Relaxed surfaces of RbAgNO3F (Pnn2)

Miller indices refer to the conventional cell with roughly a = 5.3 Å, b = 8.8 Å, c = 9.9 Å. A slab's termination, or an adsorbate's site, needn't be the most stable one. Unless it was free, the lattice is the bulk crystal's, which may come from another functional.

A (010) slab (8 Ag, 8 F, 8 N, 24 O and 8 Rb atoms), relaxed in r2SCAN:
56
Lattice="5.2605 0 0 0 9.8692 0 0 0 33.2293" pbc="T T F"
O 0.972 3.555 8.135
O 4.093 3.216 8.286
N 0.025 2.83 8.451
O 0.229 1.684 8.946
Ag 2.683 1.706 9.218
Rb 2.637 5.287 9.81
F 0.002 6.225 10.192
Rb 5.252 8.879 10.184
F 2.616 9.573 10.152
O 4.262 3.264 11.539
O 1.171 3.071 11.624
N 0.023 2.58 11.732
O 5.167 1.359 12.049
Ag 2.627 0.936 12.17
Ag 5.253 5.835 12.359
O 2.577 6.388 12.537
N 2.653 7.639 12.668
O 3.776 8.184 12.726
O 1.608 8.319 12.729
Rb 2.621 3.974 14.308
F 5.249 4.863 14.351
F 2.622 1.198 14.494
Rb 0.005 9.856 14.54
O 2.765 6.351 16.175
N 2.596 7.598 16.277
O 1.431 8.053 16.338
O 3.584 8.355 16.327
Ag 0.007 5.902 16.391
Ag 2.637 0.967 16.839
O 4.061 3.118 16.891
O 0.954 3.42 16.902
N 5.226 2.663 16.952
O 0.135 1.416 17.055
Rb 2.635 4.921 18.689
F 5.253 6.133 18.735
Rb 5.252 8.908 18.922
F 2.619 9.798 18.878
O 1.146 3.25 20.503
O 4.238 3.385 20.5
N 0.023 2.704 20.562
O 5.207 1.453 20.693
Ag 2.623 0.9 20.87
Ag 5.257 5.871 21.059
O 2.537 6.294 21.18
N 2.653 7.515 21.498
O 3.801 8.006 21.605
O 1.631 8.198 21.69
F 2.633 1.291 23.038
Rb 2.622 3.944 23.045
F 5.247 4.639 23.078
Rb 0.007 0.352 23.419
Ag 0.052 6.64 24.011
O 2.86 6.618 24.283
N 2.655 7.765 24.778
O 1.463 8.151 24.943
O 3.602 8.489 25.095

A (031) slab (16 Ag, 16 F, 16 N, 48 O and 16 Rb atoms), relaxed in r2SCAN with the first 56 atoms held:
112
Lattice="5.2605 0 0 0 30.8847 0 0 0 26.0501" pbc="T T F"
F 2.63 13.295 10.759
F 0 28.737 10.759
O 4.086 6.3 10.906
O 0.989 6.516 10.857
O 3.805 21.742 10.906
O 1.642 21.958 10.857
N 5.233 5.817 11.037
Rb 0 12.37 11.033
N 2.658 21.259 11.037
Rb 2.63 27.812 11.033
Ag 2.636 4.128 11.317
O 0.097 4.6 11.347
Ag 5.255 19.571 11.317
O 2.533 20.042 11.347
O 1.456 1.371 11.643
O 3.619 1.579 11.566
O 1.174 16.813 11.643
O 4.272 17.021 11.566
N 2.603 0.895 11.797
F 0 9.678 11.832
N 0.028 16.337 11.797
F 2.63 25.12 11.832
Rb 2.63 8.482 12.187
O 5.164 15.148 12.201
Rb 0 23.924 12.187
O 2.727 30.591 12.201
Ag 2.625 14.769 12.483
Ag 0.005 30.212 12.483
F 2.63 3.833 13.567
F 0 19.276 13.567
O 3.805 12.281 13.714
O 1.642 12.497 13.666
O 4.086 27.723 13.714
O 0.989 27.939 13.666
Rb 0 2.909 13.842
N 2.658 11.798 13.845
Rb 2.63 18.351 13.842
N 5.233 27.24 13.845
Ag 5.255 10.11 14.126
Ag 2.636 25.552 14.126
O 2.533 10.581 14.156
O 0.097 26.023 14.156
O 4.272 7.56 14.374
O 3.619 23.002 14.374
O 1.174 7.352 14.452
O 1.456 22.795 14.452
F 0 0.216 14.641
N 0.028 6.876 14.606
F 2.63 15.659 14.641
N 2.603 22.319 14.606
O 5.164 5.687 15.009
Rb 0 14.463 14.996
O 2.727 21.13 15.009
Rb 2.63 29.905 14.996
Ag 2.625 5.308 15.292
Ag 0.005 20.751 15.292
F 5.243 6.957 8.109
F 2.648 22.399 8.109
Rb 2.616 6.322 8.21
Rb 0.015 21.764 8.21
O 1.755 0.361 8.34
O 0.184 13.742 8.316
N 5.207 14.987 8.302
O 4.008 15.371 8.252
O 0.875 15.804 8.34
O 2.446 29.185 8.316
N 2.684 30.429 8.302
O 3.883 30.814 8.252
Ag 2.568 13.493 8.433
Ag 0.063 28.936 8.433
O 3.466 11.197 8.717
O 4.425 26.639 8.717
N 2.567 10.399 9.037
O 1.359 10.727 8.977
N 0.064 25.841 9.037
O 1.271 26.169 8.977
Rb 5.231 2.537 9.054
F 2.62 3.758 9.134
Rb 2.659 17.979 9.054
F 0.01 19.2 9.134
Ag 0.039 8.744 9.391
O 2.867 9.231 9.433
Ag 2.591 24.187 9.391
O 5.024 24.673 9.433
Rb 2.645 8.735 16.531
F 5.256 9.388 16.529
Rb 5.246 24.177 16.531
F 2.635 24.83 16.529
Ag 0.272 11.495 16.742
Ag 2.358 26.937 16.742
Ag 5.252 0.745 16.858
Ag 2.639 16.187 16.858
O 2.389 1.008 17.141
N 2.617 2.249 17.114
O 3.813 2.649 17.142
O 1.676 3.057 17.053
O 3.095 11.815 17.135
O 0.241 16.451 17.141
N 0.014 17.692 17.114
O 4.078 18.091 17.142
O 0.954 18.499 17.053
O 4.796 27.257 17.135
N 2.728 13.008 17.243
O 1.487 13.286 17.204
N 5.163 28.45 17.243
O 1.143 28.728 17.204
F 2.61 6.163 17.39
O 3.553 13.927 17.384
F 0.02 21.605 17.39
O 4.338 29.37 17.384
Rb 5.221 5.251 17.779
Rb 2.669 20.693 17.779

A (011) slab (16 Ag, 16 F, 16 N, 48 O and 16 Rb atoms), relaxed in r2SCAN with the first 40 atoms held:
112
Lattice="10.5211 0 0 0 13.2155 0 0 0 29.0272" pbc="T T F"
O 2.727 4.515 12.522
O 7.988 4.515 12.522
O 5.164 11.122 12.522
O 10.424 11.122 12.522
Rb 2.63 1.503 12.646
Rb 7.891 1.503 12.646
Rb 0 8.111 12.646
Rb 5.261 8.111 12.646
Ag 0.005 4.292 12.938
Ag 5.266 4.292 12.938
Ag 2.625 10.899 12.938
Ag 7.886 10.899 12.938
F 0 6.014 14.514
F 5.261 6.014 14.514
F 2.63 12.622 14.514
F 7.891 12.622 14.514
O 0.989 2.737 14.975
O 6.249 2.737 14.975
O 1.642 9.345 14.975
O 6.902 9.345 14.975
O 4.086 2.562 15.111
O 9.347 2.562 15.111
O 3.805 9.17 15.111
O 9.065 9.17 15.111
Rb 2.63 5.082 15.343
Rb 7.891 5.082 15.343
Rb 0 11.69 15.343
Rb 5.261 11.69 15.343
N 5.233 2.181 15.434
N 10.494 2.181 15.434
N 2.658 8.789 15.434
N 7.918 8.789 15.434
O 0.097 1.211 16.233
O 5.357 1.211 16.233
O 2.533 7.819 16.233
O 7.794 7.819 16.233
Ag 2.636 0.772 16.406
Ag 7.896 0.772 16.406
Ag 5.255 7.38 16.406
Ag 10.516 7.38 16.406
F 0.152 0.345 8.183
O 3.615 3.213 8.184
F 2.478 6.953 8.183
O 9.536 9.821 8.184
Rb 4.802 5.789 8.504
Rb 8.349 12.397 8.504
Rb 0.268 5.643 8.697
Rb 2.362 12.251 8.697
O 8.931 3.407 8.849
O 6.78 3.698 8.81
O 4.221 10.015 8.849
O 6.372 10.306 8.81
N 2.865 2.772 9.062
N 7.776 3.005 9.052
N 10.286 9.38 9.062
N 5.376 9.613 9.052
O 1.826 3.369 9.408
O 0.804 9.977 9.408
O 7.614 1.824 9.538
O 5.538 8.432 9.538
O 3.152 1.671 9.65
O 9.999 8.279 9.65
Ag 0.026 1.627 9.945
Ag 2.604 8.235 9.945
Ag 5.408 1.48 10.005
Ag 7.743 8.088 10.005
O 3.607 5.89 11.102
O 8.831 5.904 11.075
O 4.32 12.512 11.075
O 9.544 12.498 11.102
O 6.677 5.767 11.323
O 6.474 12.375 11.323
O 1.447 5.822 11.366
O 1.183 12.43 11.366
N 2.594 5.417 11.65
N 7.834 5.4 11.629
N 0.036 12.025 11.65
N 5.317 12.008 11.629
F 10.498 2.193 12.109
F 2.654 8.801 12.109
F 5.265 2.149 12.217
F 7.886 8.756 12.217
O 9.565 5.234 17.644
O 3.586 11.842 17.644
O 6.226 5.261 17.658
O 6.925 11.869 17.658
O 1.202 5.046 17.826
O 1.428 11.654 17.826
O 4.074 5.041 17.876
O 9.078 11.649 17.876
N 0.031 4.573 18.002
N 5.254 4.553 17.957
N 2.599 11.181 18.002
N 7.897 11.16 17.957
Ag 2.665 3.206 18.276
O 5.391 3.376 18.326
Ag 10.487 9.814 18.276
O 7.76 9.984 18.326
O 10.429 3.451 18.524
O 2.722 10.059 18.524
F 7.931 1.382 18.645
F 5.22 7.99 18.645
F 2.576 1.138 18.784
F 0.054 7.745 18.784
Rb 10.464 0.665 19.187
Rb 2.687 7.272 19.187
Rb 5.301 0.561 19.292
Rb 7.85 7.169 19.292
Ag 7.834 3.278 19.594
Ag 5.318 9.886 19.594
F 7.69 5 20.683
F 5.461 11.608 20.683

A (100) slab (8 Ag, 8 F, 8 N, 24 O and 8 Rb atoms), relaxed in r2SCAN with the first 24 atoms held:
56
Lattice="8.789 0 0 0 9.8692 0 0 0 26.1395" pbc="T T F"
N 1.862 2.228 11.727
O 6.879 3.483 11.658
Ag 6.467 8.861 11.749
N 6.927 2.228 11.782
Rb 4.395 4.935 11.755
Rb 0 5.814 11.755
F 0 8.622 11.755
Ag 2.322 8.861 11.76
F 4.395 9.784 11.755
O 1.91 3.483 11.852
O 1.834 1.507 12.743
O 6.939 1.728 12.929
O 2.545 6.662 13.211
O 6.229 6.441 13.396
O 6.305 8.417 14.288
Rb 0 0 14.385
Rb 4.395 0.879 14.385
F 4.395 3.688 14.385
Ag 2.073 3.926 14.39
Ag 6.716 3.926 14.38
F 0 4.849 14.385
N 2.533 7.162 14.357
N 6.256 7.162 14.412
O 2.484 8.417 14.482
O 2.617 6.487 8.114
O 6.181 6.481 8.152
O 6.314 8.5 8.943
O 2.513 8.488 8.956
Ag 2.209 4.195 9.14
Ag 6.588 4.193 9.122
N 2.547 7.234 9.093
N 6.256 7.252 9.113
Rb 4.409 0.846 9.267
F 4.403 3.576 9.309
F 0.002 4.313 9.272
Rb 0.024 9.843 9.293
O 2.494 6.752 10.268
O 6.288 6.798 10.301
O 1.861 1.721 10.582
O 6.949 1.501 10.764
O 2.554 6.436 15.375
O 6.256 6.655 15.558
O 1.893 1.864 15.839
O 6.889 1.818 15.872
Rb 4.418 4.908 16.846
F 0.009 8.511 16.83
Rb 0.014 5.781 16.872
F 4.397 9.247 16.867
N 1.862 2.317 17.026
N 6.941 2.299 17.046
Ag 2.193 9.128 17.017
Ag 6.604 9.129 17
O 1.92 3.566 17.197
O 6.908 3.554 17.184
O 1.786 1.547 17.987
O 7.012 1.552 18.026
